Relaxed surfaces of PdSbS (P213)

Miller indices refer to the conventional cell with roughly a = 6.2 Å. A slab's termination, or an adsorbate's site, needn't be the most stable one. Unless it was free, the lattice is the bulk crystal's, which may come from another functional.

A (100) slab with O added as an adsorbate (OPd8S8Sb8), relaxed in RPBE with the first 16 atoms held:
25
Lattice="6.3329 0 0 0 6.3329 0 0 0 25.2904" pbc="T T F"
Sb 0.812 5.389 5.876
S 2.405 2.318 5.994
Pd 3.197 0 6.685
Pd 0.145 2.995 6.805
S 5.674 0.621 7.207
Sb 3.929 3.831 7.255
Sb 2.426 0.842 9.098
S 0.77 4.015 9.15
Pd 6.298 0.043 9.788
Pd 3.13 3.345 9.856
Sb 5.609 2.532 10.529
S 3.895 5.731 10.565
S 2.438 2.564 12.225
Sb 0.724 5.699 12.261
Pd 3.203 0.179 12.934
Pd 0.035 3.209 13.002
S 5.577 0.845 13.666
Sb 3.889 4.024 13.704
Sb 2.428 0.67 15.479
S 0.743 3.754 15.474
Pd 6.273 6.124 15.957
Pd 2.988 3.249 16.129
S 3.941 5.561 16.76
Sb 6.276 2.096 17.28
O 4.412 2.564 17.408

A (100) slab with O added as an adsorbate (OPd8S8Sb8), relaxed in RPBE with the first 16 atoms held:
25
Lattice="6.3329 0 0 0 6.3329 0 0 0 25.2904" pbc="T T F"
Sb 0.812 5.389 5.876
S 2.405 2.318 5.994
Pd 3.197 0 6.685
Pd 0.145 2.995 6.805
S 5.674 0.621 7.207
Sb 3.929 3.831 7.255
Sb 2.426 0.842 9.098
S 0.77 4.015 9.15
Pd 6.298 0.043 9.788
Pd 3.13 3.345 9.856
Sb 5.609 2.532 10.529
S 3.895 5.731 10.565
S 2.438 2.564 12.225
Sb 0.724 5.699 12.261
Pd 3.203 0.179 12.934
Pd 0.035 3.209 13.002
S 5.566 0.859 13.599
Sb 3.903 4.012 13.691
Sb 2.405 0.611 15.536
S 0.719 3.818 15.503
Pd 6.236 6.059 16.007
Pd 3.101 3.157 16.089
S 3.957 5.406 16.762
Sb 5.498 2.16 16.876
O 5.825 2.586 18.638

A (100) slab with CO added as an adsorbate (COPd8S8Sb8), relaxed in RPBE with the first 16 atoms held:
26
Lattice="6.3329 0 0 0 6.3329 0 0 0 25.2904" pbc="T T F"
Sb 0.812 5.389 5.876
S 2.405 2.318 5.994
Pd 3.197 0 6.685
Pd 0.145 2.995 6.805
S 5.674 0.621 7.207
Sb 3.929 3.831 7.255
Sb 2.426 0.842 9.098
S 0.77 4.015 9.15
Pd 6.298 0.043 9.788
Pd 3.13 3.345 9.856
Sb 5.609 2.532 10.529
S 3.895 5.731 10.565
S 2.438 2.564 12.225
Sb 0.724 5.699 12.261
Pd 3.203 0.179 12.934
Pd 0.035 3.209 13.002
Sb 3.905 4.014 13.657
S 5.579 0.795 13.809
Sb 2.383 0.816 15.417
S 0.559 3.887 15.498
Pd 6.136 0.055 16.133
Pd 2.98 3.329 16.08
S 3.621 5.618 16.888
Sb 5.346 2.586 16.956
C 0.314 6.174 17.997
O 0.55 6.041 19.114

A (100) slab with CO added as an adsorbate (COPd8S8Sb8), relaxed in RPBE with the first 16 atoms held:
26
Lattice="6.3329 0 0 0 6.3329 0 0 0 25.2904" pbc="T T F"
Sb 0.812 5.389 5.876
S 2.405 2.318 5.994
Pd 3.197 0 6.685
Pd 0.145 2.995 6.805
S 5.674 0.621 7.207
Sb 3.929 3.831 7.255
Sb 2.426 0.842 9.098
S 0.77 4.015 9.15
Pd 6.298 0.043 9.788
Pd 3.13 3.345 9.856
Sb 5.609 2.532 10.529
S 3.895 5.731 10.565
S 2.438 2.564 12.225
Sb 0.724 5.699 12.261
Pd 3.203 0.179 12.934
Pd 0.035 3.209 13.002
S 5.564 0.848 13.643
Sb 3.906 4.008 13.693
Sb 2.399 0.664 15.534
S 0.654 3.788 15.58
Pd 6.182 6.161 15.982
Pd 3.13 3.165 16.104
S 3.922 5.483 16.798
Sb 5.515 2.223 16.912
C 5.728 1.283 21.348
O 0.228 1.611 22.054
